Relaxed structures from a DFT study of an adlayer of atomic H on Al/Sc-terminated Al3Sc(111)

They can include metastable forms and reference structures, such as a clean host or a free molecule. Learned potentials proposed many of the starting structures, and made any amorphous part.

A slab (Al48HSc16), relaxed in rev-vdW-DF2 with the first 32 atoms held:
65
Lattice="11.5808 0 0 -5.7904 10.0292 0 0 0 22.5" pbc="T T F"
Sc 0 0 6
Al 2.895 0 6
Sc 5.79 0 6
Al 8.686 0 6
Al -1.448 2.507 6
Al 1.448 2.507 6
Al 4.343 2.507 6
Al 7.238 2.507 6
Sc -2.895 5.015 6
Al 0 5.015 6
Sc 2.895 5.015 6
Al 5.79 5.015 6
Al -4.343 7.522 6
Al -1.448 7.522 6
Al 1.448 7.522 6
Al 4.343 7.522 6
Al 1.448 0.836 8.364
Al 4.343 0.836 8.364
Al 7.238 0.836 8.364
Al 10.133 0.836 8.364
Sc 0 3.343 8.364
Al 2.895 3.343 8.364
Sc 5.79 3.343 8.364
Al 8.686 3.343 8.364
Al -1.448 5.85 8.364
Al 1.448 5.85 8.364
Al 4.343 5.85 8.364
Al 7.238 5.85 8.364
Sc -2.895 8.358 8.364
Al 0 8.358 8.364
Sc 2.895 8.358 8.364
Al 5.79 8.358 8.364
Sc 2.886 1.671 10.715
Sc 8.682 1.672 10.712
Al 7.213 4.18 10.741
Sc -0.009 6.681 10.717
Sc 5.79 6.69 10.725
Al 4.334 9.177 10.738
Al -0.007 1.701 10.769
Al 5.789 1.707 10.788
Al -1.433 4.163 10.766
Al 1.41 4.159 10.771
Al 4.365 4.163 10.774
Al -2.897 6.726 10.774
Al 2.889 6.726 10.782
Al -4.316 9.18 10.769
Al -1.462 9.189 10.779
Al 1.471 9.181 10.783
Sc 5.81 0.012 13.095
Sc 2.883 5.009 13.057
Sc 8.673 5.01 13.055
Sc 5.778 10.023 13.055
Al 4.331 2.527 13.236
Al 10.12 2.506 13.222
Al 7.194 2.574 13.201
Al -4.322 7.542 13.248
Al 1.452 7.513 13.243
Al -2.908 10.003 13.246
Al 2.924 9.95 13.196
Al 1.414 2.509 13.257
Al -0.023 4.976 13.251
Al 5.767 4.994 13.252
Al -1.466 7.525 13.262
Al 4.326 7.513 13.266
H 7.355 0.895 14.07

A slab (Al48H4Sc16), relaxed in rev-vdW-DF2 with the first 32 atoms held:
68
Lattice="11.5808 0 0 -5.7904 10.0292 0 0 0 22.5" pbc="T T F"
Sc 0 0 6
Al 2.895 0 6
Sc 5.79 0 6
Al 8.686 0 6
Al -1.448 2.507 6
Al 1.448 2.507 6
Al 4.343 2.507 6
Al 7.238 2.507 6
Sc -2.895 5.015 6
Al 0 5.015 6
Sc 2.895 5.015 6
Al 5.79 5.015 6
Al -4.343 7.522 6
Al -1.448 7.522 6
Al 1.448 7.522 6
Al 4.343 7.522 6
Al 1.448 0.836 8.364
Al 4.343 0.836 8.364
Al 7.238 0.836 8.364
Al 10.133 0.836 8.364
Sc 0 3.343 8.364
Al 2.895 3.343 8.364
Sc 5.79 3.343 8.364
Al 8.686 3.343 8.364
Al -1.448 5.85 8.364
Al 1.448 5.85 8.364
Al 4.343 5.85 8.364
Al 7.238 5.85 8.364
Sc -2.895 8.358 8.364
Al 0 8.358 8.364
Sc 2.895 8.358 8.364
Al 5.79 8.358 8.364
Sc 2.882 1.663 10.713
Sc 8.673 1.663 10.713
Al 1.461 4.187 10.714
Al 7.251 4.186 10.715
Sc -0.012 6.678 10.713
Sc 5.778 6.678 10.712
Al -1.434 9.201 10.715
Al 4.356 9.201 10.715
Al -0.01 1.705 10.797
Al 5.781 1.705 10.797
Al -1.423 4.157 10.793
Al 4.368 4.157 10.793
Al -2.905 6.719 10.796
Al 2.886 6.72 10.797
Al -4.317 9.171 10.793
Al 1.473 9.171 10.793
Sc 2.889 5.011 13.094
Sc 8.68 5.011 13.094
Sc -0.006 10.025 13.094
Sc 5.784 10.025 13.094
Al 1.395 2.546 13.201
Al 4.29 2.481 13.228
Al 7.187 2.546 13.2
Al 10.08 2.481 13.228
Al 0.003 4.944 13.212
Al 5.794 4.943 13.212
Al 1.394 7.496 13.228
Al 7.184 7.495 13.227
Al -1.5 7.561 13.201
Al 4.29 7.56 13.201
Al -2.891 9.958 13.212
Al 2.899 9.959 13.211
H 1.529 0.876 14.101
H 7.321 0.877 14.1
H -1.366 5.889 14.102
H 4.425 5.892 14.102

A slab (Al48H4Sc16), relaxed in rev-vdW-DF2 with the first 32 atoms held:
68
Lattice="11.5808 0 0 -5.7904 10.0292 0 0 0 22.5" pbc="T T F"
Sc 0 0 6
Al 2.895 0 6
Sc 5.79 0 6
Al 8.686 0 6
Al -1.448 2.507 6
Al 1.448 2.507 6
Al 4.343 2.507 6
Al 7.238 2.507 6
Sc -2.895 5.015 6
Al 0 5.015 6
Sc 2.895 5.015 6
Al 5.79 5.015 6
Al -4.343 7.522 6
Al -1.448 7.522 6
Al 1.448 7.522 6
Al 4.343 7.522 6
Al 1.448 0.836 8.364
Al 4.343 0.836 8.364
Al 7.238 0.836 8.364
Al 10.133 0.836 8.364
Sc 0 3.343 8.364
Al 2.895 3.343 8.364
Sc 5.79 3.343 8.364
Al 8.686 3.343 8.364
Al -1.448 5.85 8.364
Al 1.448 5.85 8.364
Al 4.343 5.85 8.364
Al 7.238 5.85 8.364
Sc -2.895 8.358 8.364
Al 0 8.358 8.364
Sc 2.895 8.358 8.364
Al 5.79 8.358 8.364
Sc 2.894 1.685 10.713
Sc 8.673 1.665 10.713
Sc -0.012 6.68 10.713
Sc 5.79 6.7 10.713
Al -0.024 1.662 10.75
Al 5.803 1.7 10.755
Al -1.421 4.156 10.794
Al 1.429 4.154 10.755
Al 4.376 4.168 10.794
Al 7.234 4.204 10.75
Al -2.882 6.715 10.755
Al 2.871 6.676 10.75
Al -4.309 9.182 10.794
Al -1.451 9.219 10.751
Al 1.474 9.17 10.794
Al 4.324 9.168 10.755
Sc 5.805 0.037 13.092
Sc 2.87 4.983 13.093
Sc -2.881 5.052 13.092
Sc 5.766 9.998 13.092
Al 2.891 0.043 13.237
Al 1.353 2.489 13.206
Al 4.389 2.532 13.202
Al 10.093 2.49 13.237
Al 7.207 2.598 13.207
Al 0.001 4.963 13.202
Al 5.786 5.058 13.238
Al -4.297 7.547 13.202
Al 1.408 7.504 13.238
Al 4.248 7.504 13.207
Al -1.479 7.613 13.207
Al 2.897 9.977 13.202
H 7.339 0.905 14.104
H 2.885 3.221 14.104
H -1.347 5.919 14.104
H 5.781 8.236 14.103

A slab (Al48H4Sc16), relaxed in rev-vdW-DF2 with the first 32 atoms held:
68
Lattice="11.5808 0 0 -5.7904 10.0292 0 0 0 22.5" pbc="T T F"
Sc 0 0 6
Al 2.895 0 6
Sc 5.79 0 6
Al 8.686 0 6
Al -1.448 2.507 6
Al 1.448 2.507 6
Al 4.343 2.507 6
Al 7.238 2.507 6
Sc -2.895 5.015 6
Al 0 5.015 6
Sc 2.895 5.015 6
Al 5.79 5.015 6
Al -4.343 7.522 6
Al -1.448 7.522 6
Al 1.448 7.522 6
Al 4.343 7.522 6
Al 1.448 0.836 8.364
Al 4.343 0.836 8.364
Al 7.238 0.836 8.364
Al 10.133 0.836 8.364
Sc 0 3.343 8.364
Al 2.895 3.343 8.364
Sc 5.79 3.343 8.364
Al 8.686 3.343 8.364
Al -1.448 5.85 8.364
Al 1.448 5.85 8.364
Al 4.343 5.85 8.364
Al 7.238 5.85 8.364
Sc -2.895 8.358 8.364
Al 0 8.358 8.364
Sc 2.895 8.358 8.364
Al 5.79 8.358 8.364
Sc 2.885 1.662 10.724
Sc 8.676 1.668 10.719
Al 1.467 4.197 10.721
Sc -0.005 6.695 10.713
Sc 5.776 6.681 10.705
Al -1.459 9.185 10.714
Al 4.338 9.208 10.741
Al 0.008 1.688 10.762
Al 5.769 1.691 10.752
Al -1.413 4.158 10.806
Al 4.372 4.158 10.791
Al 7.24 4.166 10.756
Al -2.907 6.696 10.798
Al 2.894 6.73 10.79
Al -4.318 9.168 10.791
Al 1.472 9.181 10.781
Sc 0.009 0.012 13.091
Sc 2.906 5.029 13.089
Sc 8.689 4.983 13.12
Sc -0.035 10.022 13.051
Al -1.416 2.473 13.181
Al 4.307 2.485 13.249
Al 7.147 2.481 13.221
Al 1.413 2.567 13.214
Al 0.045 4.991 13.181
Al 5.8 4.954 13.192
Al 1.411 7.541 13.242
Al 7.192 7.493 13.217
Al -1.497 7.561 13.213
Al 4.291 7.595 13.194
Al -2.888 9.955 13.221
Al 8.65 0.001 13.259
H 1.547 0.875 14.108
H 8.734 3.215 14.12
H -1.33 5.839 14.111
H 4.435 5.92 14.089

A slab (Al48H4Sc16), relaxed in rev-vdW-DF2 with the first 32 atoms held:
68
Lattice="11.5808 0 0 -5.7904 10.0292 0 0 0 22.5" pbc="T T F"
Sc 0 0 6
Al 2.895 0 6
Sc 5.79 0 6
Al 8.686 0 6
Al -1.448 2.507 6
Al 1.448 2.507 6
Al 4.343 2.507 6
Al 7.238 2.507 6
Sc -2.895 5.015 6
Al 0 5.015 6
Sc 2.895 5.015 6
Al 5.79 5.015 6
Al -4.343 7.522 6
Al -1.448 7.522 6
Al 1.448 7.522 6
Al 4.343 7.522 6
Al 1.448 0.836 8.364
Al 4.343 0.836 8.364
Al 7.238 0.836 8.364
Al 10.133 0.836 8.364
Sc 0 3.343 8.364
Al 2.895 3.343 8.364
Sc 5.79 3.343 8.364
Al 8.686 3.343 8.364
Al -1.448 5.85 8.364
Al 1.448 5.85 8.364
Al 4.343 5.85 8.364
Al 7.238 5.85 8.364
Sc -2.895 8.358 8.364
Al 0 8.358 8.364
Sc 2.895 8.358 8.364
Al 5.79 8.358 8.364
Sc 2.885 1.671 10.712
Sc 8.677 1.676 10.713
Al 1.467 4.198 10.716
Al 7.24 4.166 10.746
Sc -0.007 6.689 10.714
Sc 5.774 6.673 10.713
Al -1.456 9.193 10.722
Al -0.008 1.721 10.799
Al 5.781 1.683 10.79
Al -1.42 4.168 10.795
Al 4.373 4.154 10.79
Al -2.922 6.697 10.755
Al 2.903 6.705 10.759
Al -4.325 9.175 10.797
Al 1.472 9.174 10.791
Al 4.327 9.207 10.753
Sc -0.01 0.022 13.095
Sc -2.896 5.033 13.096
Sc 2.903 5.029 13.091
Al -1.594 7.577 13.137
Sc -0.037 9.978 13.093
Al 4.316 2.478 13.238
Al 1.405 2.569 13.196
Al 5.808 4.931 13.215
Al 0.016 4.989 13.186
Al 1.46 7.51 13.175
Al 7.16 7.507 13.229
Al 4.295 7.592 13.209
Al -2.915 10.001 13.2
Al 7.204 2.489 13.271
Al 10.107 2.524 13.27
Al 2.865 10.025 13.28
H 1.519 0.901 14.111
H 4.445 5.899 14.092
H -1.371 5.981 14.083
H -0.1 8.192 14.088

A slab (Al48H8Sc16), relaxed in rev-vdW-DF2 with the first 32 atoms held:
72
Lattice="11.5808 0 0 -5.7904 10.0292 0 0 0 22.5" pbc="T T F"
Sc 0 0 6
Al 2.895 0 6
Sc 5.79 0 6
Al 8.686 0 6
Al -1.448 2.507 6
Al 1.448 2.507 6
Al 4.343 2.507 6
Al 7.238 2.507 6
Sc -2.895 5.015 6
Al 0 5.015 6
Sc 2.895 5.015 6
Al 5.79 5.015 6
Al -4.343 7.522 6
Al -1.448 7.522 6
Al 1.448 7.522 6
Al 4.343 7.522 6
Al 1.448 0.836 8.364
Al 4.343 0.836 8.364
Al 7.238 0.836 8.364
Al 10.133 0.836 8.364
Sc 0 3.343 8.364
Al 2.895 3.343 8.364
Sc 5.79 3.343 8.364
Al 8.686 3.343 8.364
Al -1.448 5.85 8.364
Al 1.448 5.85 8.364
Al 4.343 5.85 8.364
Al 7.238 5.85 8.364
Sc -2.895 8.358 8.364
Al 0 8.358 8.364
Sc 2.895 8.358 8.364
Al 5.79 8.358 8.364
Al -0.011 1.655 10.732
Sc 2.88 1.68 10.72
Al 5.779 1.655 10.732
Sc 8.671 1.68 10.72
Al 1.456 4.197 10.732
Al 7.247 4.196 10.732
Al -2.906 6.67 10.732
Sc -0.015 6.695 10.72
Al 2.884 6.67 10.732
Sc 5.776 6.695 10.72
Al -1.439 9.211 10.732
Al 4.351 9.211 10.732
Al -1.415 4.16 10.817
Al 4.375 4.16 10.817
Al -4.31 9.175 10.817
Al 1.48 9.175 10.817
Sc 5.786 0.002 13.127
Sc 11.577 0.002 13.128
Sc 2.891 5.017 13.128
Sc 8.681 5.017 13.128
Al 2.913 0.025 13.176
Al 8.704 0.025 13.176
Al 4.33 2.479 13.176
Al 10.121 2.479 13.176
Al 1.332 2.574 13.152
Al 7.123 2.574 13.152
Al 0.018 5.04 13.176
Al 5.809 5.039 13.176
Al 1.435 7.494 13.176
Al 7.225 7.494 13.176
Al -1.563 7.589 13.152
Al 4.227 7.589 13.152
H 1.547 0.916 14.132
H 7.337 0.916 14.132
H 2.876 3.217 14.132
H 8.666 3.217 14.132
H -1.348 5.93 14.132
H 4.442 5.93 14.132
H -0.02 8.232 14.132
H 5.771 8.232 14.132

A slab (Al48H8Sc16), relaxed in rev-vdW-DF2 with the first 32 atoms held:
72
Lattice="11.5808 0 0 -5.7904 10.0292 0 0 0 22.5" pbc="T T F"
Sc 0 0 6
Al 2.895 0 6
Sc 5.79 0 6
Al 8.686 0 6
Al -1.448 2.507 6
Al 1.448 2.507 6
Al 4.343 2.507 6
Al 7.238 2.507 6
Sc -2.895 5.015 6
Al 0 5.015 6
Sc 2.895 5.015 6
Al 5.79 5.015 6
Al -4.343 7.522 6
Al -1.448 7.522 6
Al 1.448 7.522 6
Al 4.343 7.522 6
Al 1.448 0.836 8.364
Al 4.343 0.836 8.364
Al 7.238 0.836 8.364
Al 10.133 0.836 8.364
Sc 0 3.343 8.364
Al 2.895 3.343 8.364
Sc 5.79 3.343 8.364
Al 8.686 3.343 8.364
Al -1.448 5.85 8.364
Al 1.448 5.85 8.364
Al 4.343 5.85 8.364
Al 7.238 5.85 8.364
Sc -2.895 8.358 8.364
Al 0 8.358 8.364
Sc 2.895 8.358 8.364
Al 5.79 8.358 8.364
Sc 2.888 1.668 10.723
Sc 8.676 1.664 10.724
Al 1.461 4.188 10.731
Al 7.251 4.187 10.731
Sc -0.007 6.682 10.723
Sc 5.781 6.678 10.724
Al -1.435 9.202 10.731
Al 4.356 9.201 10.731
Al -0.023 1.699 10.765
Al 5.8 1.659 10.762
Al 4.36 4.144 10.773
Al -1.446 4.196 10.77
Al -2.918 6.713 10.765
Al 2.905 6.674 10.762
Al -4.341 9.21 10.77
Al 1.465 9.159 10.773
Sc -0.028 0.063 13.123
Al 1.365 2.577 13.135
Al 5.802 4.927 13.14
Sc 2.927 4.973 13.123
Sc -2.923 5.078 13.123
Al -1.531 7.591 13.135
Al 2.906 9.942 13.14
Sc 0.031 9.987 13.123
Al 4.374 2.43 13.162
Al 7.228 2.533 13.18
Al 10.077 2.584 13.175
Al 0.007 5.003 13.203
Al 1.479 7.444 13.162
Al 4.333 7.547 13.181
Al 7.182 7.599 13.175
Al -2.888 10.018 13.203
H 9.988 0.917 14.133
H 1.481 1.03 14.142
H 2.904 3.185 14.12
H 7.093 5.931 14.133
H -1.414 6.045 14.142
H 0.009 8.199 14.12
H 7.429 0.712 14.16
H 4.535 5.725 14.16

A slab (Al48H8Sc16), relaxed in rev-vdW-DF2 with the first 32 atoms held:
72
Lattice="11.5808 0 0 -5.7904 10.0292 0 0 0 22.5" pbc="T T F"
Sc 0 0 6
Al 2.895 0 6
Sc 5.79 0 6
Al 8.686 0 6
Al -1.448 2.507 6
Al 1.448 2.507 6
Al 4.343 2.507 6
Al 7.238 2.507 6
Sc -2.895 5.015 6
Al 0 5.015 6
Sc 2.895 5.015 6
Al 5.79 5.015 6
Al -4.343 7.522 6
Al -1.448 7.522 6
Al 1.448 7.522 6
Al 4.343 7.522 6
Al 1.448 0.836 8.364
Al 4.343 0.836 8.364
Al 7.238 0.836 8.364
Al 10.133 0.836 8.364
Sc 0 3.343 8.364
Al 2.895 3.343 8.364
Sc 5.79 3.343 8.364
Al 8.686 3.343 8.364
Al -1.448 5.85 8.364
Al 1.448 5.85 8.364
Al 4.343 5.85 8.364
Al 7.238 5.85 8.364
Sc -2.895 8.358 8.364
Al 0 8.358 8.364
Sc 2.895 8.358 8.364
Al 5.79 8.358 8.364
Al 5.788 1.641 10.727
Al 0.005 1.682 10.729
Sc 2.897 1.67 10.723
Sc 8.693 1.672 10.726
Al -1.464 4.199 10.74
Sc 0.008 6.701 10.723
Sc 5.797 6.68 10.72
Al 1.465 9.189 10.735
Al 1.446 4.206 10.765
Al 4.339 4.163 10.771
Al 7.223 4.155 10.767
Al -2.914 6.693 10.765
Al 2.918 6.692 10.761
Al -4.329 9.205 10.772
Al -1.464 9.168 10.76
Al 4.349 9.212 10.766
Sc 0.012 0.087 13.124
Al -1.394 2.599 13.14
Al 1.405 2.588 13.118
Al 5.775 4.94 13.129
Sc 2.906 5.037 13.136
Sc 8.636 5.001 13.123
Al 1.541 7.578 13.144
Sc 0.01 9.973 13.087
Al 7.195 2.443 13.177
Al 4.383 2.457 13.173
Al -0.045 5.053 13.174
Al -1.498 7.501 13.19
Al -4.347 7.582 13.199
Al 4.394 7.591 13.16
Al -2.869 10.007 13.199
Al 2.891 10.028 13.205
H 1.533 1.021 14.136
H 10.082 1.039 14.142
H 2.863 3.229 14.127
H 8.695 3.211 14.132
H 4.5 5.841 14.147
H 7.053 5.82 14.142
H 1.397 6.012 14.146
H 0.075 8.21 14.118

A slab (Al48H8Sc16), relaxed in rev-vdW-DF2 with the first 32 atoms held:
72
Lattice="11.5808 0 0 -5.7904 10.0292 0 0 0 22.5" pbc="T T F"
Sc 0 0 6
Al 2.895 0 6
Sc 5.79 0 6
Al 8.686 0 6
Al -1.448 2.507 6
Al 1.448 2.507 6
Al 4.343 2.507 6
Al 7.238 2.507 6
Sc -2.895 5.015 6
Al 0 5.015 6
Sc 2.895 5.015 6
Al 5.79 5.015 6
Al -4.343 7.522 6
Al -1.448 7.522 6
Al 1.448 7.522 6
Al 4.343 7.522 6
Al 1.448 0.836 8.364
Al 4.343 0.836 8.364
Al 7.238 0.836 8.364
Al 10.133 0.836 8.364
Sc 0 3.343 8.364
Al 2.895 3.343 8.364
Sc 5.79 3.343 8.364
Al 8.686 3.343 8.364
Al -1.448 5.85 8.364
Al 1.448 5.85 8.364
Al 4.343 5.85 8.364
Al 7.238 5.85 8.364
Sc -2.895 8.358 8.364
Al 0 8.358 8.364
Sc 2.895 8.358 8.364
Al 5.79 8.358 8.364
Sc 2.893 1.661 10.728
Sc 8.686 1.654 10.722
Al 1.464 4.184 10.732
Al 4.346 4.172 10.74
Al 7.262 4.185 10.731
Sc -0.002 6.676 10.718
Sc 5.786 6.674 10.718
Al -4.364 9.201 10.738
Al -1.429 9.199 10.728
Al 4.352 9.194 10.728
Al -0.021 1.684 10.766
Al 5.808 1.676 10.767
Al -1.432 4.185 10.774
Al -2.898 6.733 10.807
Al 2.891 6.697 10.804
Al 1.447 9.171 10.764
Sc 5.79 0.013 13.13
Sc 11.559 0.031 13.125
Al 1.389 2.538 13.124
Al 4.383 2.496 13.099
Al 5.814 4.925 13.135
Sc -2.904 5.048 13.122
Sc 2.927 4.961 13.124
Al -2.909 9.94 13.148
Al 7.272 2.532 13.163
Al 10.1 2.555 13.182
Al 0.016 4.97 13.225
Al 1.429 7.478 13.24
Al 4.337 7.524 13.178
Al -1.444 7.566 13.184
Al 7.189 7.559 13.163
Al 2.879 9.901 13.165
H 7.385 0.839 14.133
H 1.558 0.94 14.13
H 4.229 0.93 14.133
H 9.966 0.858 14.133
H 2.947 3.16 14.129
H 4.522 5.781 14.141
H 7.117 5.913 14.137
H -1.38 5.95 14.147

A slab (Al48H12Sc16), relaxed in rev-vdW-DF2 with the first 32 atoms held:
76
Lattice="11.5808 0 0 -5.7904 10.0292 0 0 0 22.5" pbc="T T F"
Sc 0 0 6
Al 2.895 0 6
Sc 5.79 0 6
Al 8.686 0 6
Al -1.448 2.507 6
Al 1.448 2.507 6
Al 4.343 2.507 6
Al 7.238 2.507 6
Sc -2.895 5.015 6
Al 0 5.015 6
Sc 2.895 5.015 6
Al 5.79 5.015 6
Al -4.343 7.522 6
Al -1.448 7.522 6
Al 1.448 7.522 6
Al 4.343 7.522 6
Al 1.448 0.836 8.364
Al 4.343 0.836 8.364
Al 7.238 0.836 8.364
Al 10.133 0.836 8.364
Sc 0 3.343 8.364
Al 2.895 3.343 8.364
Sc 5.79 3.343 8.364
Al 8.686 3.343 8.364
Al -1.448 5.85 8.364
Al 1.448 5.85 8.364
Al 4.343 5.85 8.364
Al 7.238 5.85 8.364
Sc -2.895 8.358 8.364
Al 0 8.358 8.364
Sc 2.895 8.358 8.364
Al 5.79 8.358 8.364
Al -0.003 1.653 10.74
Sc 2.893 1.673 10.732
Al 5.787 1.653 10.74
Sc 8.684 1.673 10.732
Al -1.463 4.188 10.749
Al 1.462 4.191 10.74
Al 4.327 4.188 10.749
Al 7.252 4.191 10.74
Al -2.898 6.668 10.74
Sc -0.002 6.687 10.732
Al 2.892 6.668 10.74
Sc 5.788 6.687 10.732
Al -4.358 9.202 10.749
Al -1.433 9.205 10.74
Al 1.432 9.202 10.749
Al 4.357 9.205 10.74
Sc 5.777 0.008 13.149
Sc 11.568 0.008 13.149
Al -1.427 2.531 13.118
Al 1.409 2.53 13.114
Al 4.363 2.531 13.118
Al 7.2 2.529 13.114
Al -0.01 4.985 13.12
Sc 2.882 5.022 13.149
Al 5.78 4.985 13.12
Sc 8.672 5.022 13.149
Al -4.322 7.546 13.119
Al -1.486 7.544 13.112
Al 1.468 7.545 13.12
Al 4.305 7.544 13.112
Al -2.905 9.999 13.121
Al 2.886 9.999 13.12
H 1.569 0.909 14.155
H 4.204 0.919 14.156
H 7.36 0.908 14.155
H 9.993 0.918 14.156
H 2.897 3.202 14.154
H 8.684 3.202 14.154
H -1.328 5.926 14.154
H 1.306 5.93 14.157
H 4.462 5.926 14.154
H 7.097 5.932 14.157
H -0.006 8.217 14.154
H 5.785 8.217 14.153

A slab (Al48H12Sc16), relaxed in rev-vdW-DF2 with the first 32 atoms held:
76
Lattice="11.5808 0 0 -5.7904 10.0292 0 0 0 22.5" pbc="T T F"
Sc 0 0 6
Al 2.895 0 6
Sc 5.79 0 6
Al 8.686 0 6
Al -1.448 2.507 6
Al 1.448 2.507 6
Al 4.343 2.507 6
Al 7.238 2.507 6
Sc -2.895 5.015 6
Al 0 5.015 6
Sc 2.895 5.015 6
Al 5.79 5.015 6
Al -4.343 7.522 6
Al -1.448 7.522 6
Al 1.448 7.522 6
Al 4.343 7.522 6
Al 1.448 0.836 8.364
Al 4.343 0.836 8.364
Al 7.238 0.836 8.364
Al 10.133 0.836 8.364
Sc 0 3.343 8.364
Al 2.895 3.343 8.364
Sc 5.79 3.343 8.364
Al 8.686 3.343 8.364
Al -1.448 5.85 8.364
Al 1.448 5.85 8.364
Al 4.343 5.85 8.364
Al 7.238 5.85 8.364
Sc -2.895 8.358 8.364
Al 0 8.358 8.364
Sc 2.895 8.358 8.364
Al 5.79 8.358 8.364
Al -0.017 1.648 10.736
Al 5.781 1.646 10.749
Sc 2.881 1.686 10.713
Sc 8.678 1.662 10.735
Al 1.461 4.197 10.734
Al 4.331 4.189 10.747
Al 7.256 4.184 10.74
Al -2.895 6.658 10.732
Sc 5.803 6.684 10.731
Al -4.372 9.207 10.734
Al 1.427 9.208 10.728
Al 4.349 9.193 10.739
Al -1.458 4.184 10.763
Sc -0.004 6.695 10.755
Al 2.894 6.675 10.751
Al -1.451 9.199 10.77
Al 2.848 0.017 13.058
Al -1.433 2.51 13.108
Al 1.405 2.523 13.105
Al 4.356 2.512 13.1
Al 7.201 2.514 13.114
Al 0.01 4.974 13.147
Sc 2.9 5.001 13.145
Al 5.794 4.967 13.12
Al 1.515 7.527 13.091
Al 4.327 7.526 13.104
Al -4.284 7.553 13.125
Al 2.869 9.972 13.146
Sc 5.761 10.024 13.141
Sc 8.679 5.012 13.152
Al -1.481 7.528 13.155
Sc -0.026 10.004 13.169
H 1.544 0.922 14.143
H 4.167 0.892 14.124
H 8.72 3.19 14.149
H 4.483 5.906 14.145
H 7.085 5.887 14.148
H 5.796 8.205 14.149
H 7.328 0.937 14.168
H 9.985 0.897 14.158
H 2.929 3.187 14.154
H -1.286 5.797 14.176
H 1.343 5.912 14.157
H -0.615 8.425 14.358

A slab (Al48H12Sc16), relaxed in rev-vdW-DF2 with the first 32 atoms held:
76
Lattice="11.5808 0 0 -5.7904 10.0292 0 0 0 22.5" pbc="T T F"
Sc 0 0 6
Al 2.895 0 6
Sc 5.79 0 6
Al 8.686 0 6
Al -1.448 2.507 6
Al 1.448 2.507 6
Al 4.343 2.507 6
Al 7.238 2.507 6
Sc -2.895 5.015 6
Al 0 5.015 6
Sc 2.895 5.015 6
Al 5.79 5.015 6
Al -4.343 7.522 6
Al -1.448 7.522 6
Al 1.448 7.522 6
Al 4.343 7.522 6
Al 1.448 0.836 8.364
Al 4.343 0.836 8.364
Al 7.238 0.836 8.364
Al 10.133 0.836 8.364
Sc 0 3.343 8.364
Al 2.895 3.343 8.364
Sc 5.79 3.343 8.364
Al 8.686 3.343 8.364
Al -1.448 5.85 8.364
Al 1.448 5.85 8.364
Al 4.343 5.85 8.364
Al 7.238 5.85 8.364
Sc -2.895 8.358 8.364
Al 0 8.358 8.364
Sc 2.895 8.358 8.364
Al 5.79 8.358 8.364
Al -0.026 1.639 10.748
Al 5.764 1.639 10.748
Sc 2.866 1.684 10.741
Sc 8.657 1.684 10.741
Al 1.476 4.199 10.707
Al 7.267 4.199 10.707
Al -2.878 6.656 10.747
Sc 0.021 6.695 10.742
Al 2.913 6.655 10.747
Sc 5.811 6.695 10.742
Al -4.377 9.212 10.709
Al 1.414 9.212 10.709
Al -1.431 4.173 10.778
Al 4.36 4.173 10.778
Al -1.47 9.189 10.773
Al 4.321 9.189 10.773
Al 1.329 2.485 13.072
Al 4.331 2.464 13.125
Al 7.119 2.485 13.072
Al 10.122 2.464 13.125
Al 0.068 4.972 13.116
Al 5.858 4.972 13.116
Al -4.235 7.507 13.077
Al -1.455 7.478 13.13
Al 1.556 7.508 13.077
Al 4.336 7.478 13.13
Al -2.987 10.006 13.107
Al 2.803 10.006 13.107
Sc -2.853 4.947 13.157
Sc 2.937 4.947 13.157
Sc -0.064 9.959 13.163
Sc 5.726 9.959 13.164
H 4.122 0.787 14.137
H 9.912 0.786 14.138
H -1.246 5.793 14.137
H 4.545 5.792 14.137
H 1.369 5.873 14.144
H 7.16 5.874 14.144
H 1.49 0.892 14.152
H 7.28 0.893 14.152
H 3.483 3.356 14.342
H 9.274 3.356 14.342
H -0.669 8.399 14.356
H 5.12 8.399 14.357

A slab (Al48H12Sc16), relaxed in rev-vdW-DF2 with the first 32 atoms held:
76
Lattice="11.5808 0 0 -5.7904 10.0292 0 0 0 22.5" pbc="T T F"
Sc 0 0 6
Al 2.895 0 6
Sc 5.79 0 6
Al 8.686 0 6
Al -1.448 2.507 6
Al 1.448 2.507 6
Al 4.343 2.507 6
Al 7.238 2.507 6
Sc -2.895 5.015 6
Al 0 5.015 6
Sc 2.895 5.015 6
Al 5.79 5.015 6
Al -4.343 7.522 6
Al -1.448 7.522 6
Al 1.448 7.522 6
Al 4.343 7.522 6
Al 1.448 0.836 8.364
Al 4.343 0.836 8.364
Al 7.238 0.836 8.364
Al 10.133 0.836 8.364
Sc 0 3.343 8.364
Al 2.895 3.343 8.364
Sc 5.79 3.343 8.364
Al 8.686 3.343 8.364
Al -1.448 5.85 8.364
Al 1.448 5.85 8.364
Al 4.343 5.85 8.364
Al 7.238 5.85 8.364
Sc -2.895 8.358 8.364
Al 0 8.358 8.364
Sc 2.895 8.358 8.364
Al 5.79 8.358 8.364
Al -0.015 1.628 10.698
Sc 2.878 1.665 10.695
Al 7.253 4.185 10.732
Al -2.892 6.668 10.743
Al 2.893 6.653 10.713
Sc 5.797 6.666 10.714
Al -4.391 9.195 10.739
Al 1.426 9.213 10.73
Al 5.786 1.654 10.759
Sc 8.69 1.674 10.765
Al -1.463 4.192 10.76
Al 1.429 4.181 10.765
Al 4.311 4.176 10.75
Sc 0.008 6.705 10.779
Al -1.448 9.2 10.758
Al 4.319 9.179 10.768
Al 2.832 0.012 13.051
Al 1.394 2.464 13.054
Al 4.315 2.518 13.072
Al -1.404 2.599 13.088
Al 7.187 2.558 13.149
Al 5.769 4.975 13.112
Al 4.313 7.468 13.055
Al -4.333 7.56 13.1
Al 1.55 7.61 13.057
Sc 5.741 0.01 13.167
Al -0.031 5.025 13.173
Sc 2.84 4.999 13.153
Sc 8.647 5.045 13.151
Al -1.502 7.57 13.176
Al 2.845 10.026 13.179
Sc 5.705 10.027 13.151
H 1.548 0.856 14.135
H 4.171 0.96 14.123
H 2.848 3.166 14.115
H 4.477 5.838 14.149
H 7.091 5.976 14.145
H 5.745 8.189 14.115
H 7.237 1.037 14.186
H 8.667 3.245 14.15
H -1.386 5.939 14.164
H 9.85 0.188 14.383
H 1.188 5.186 14.371
H -0.609 8.461 14.359
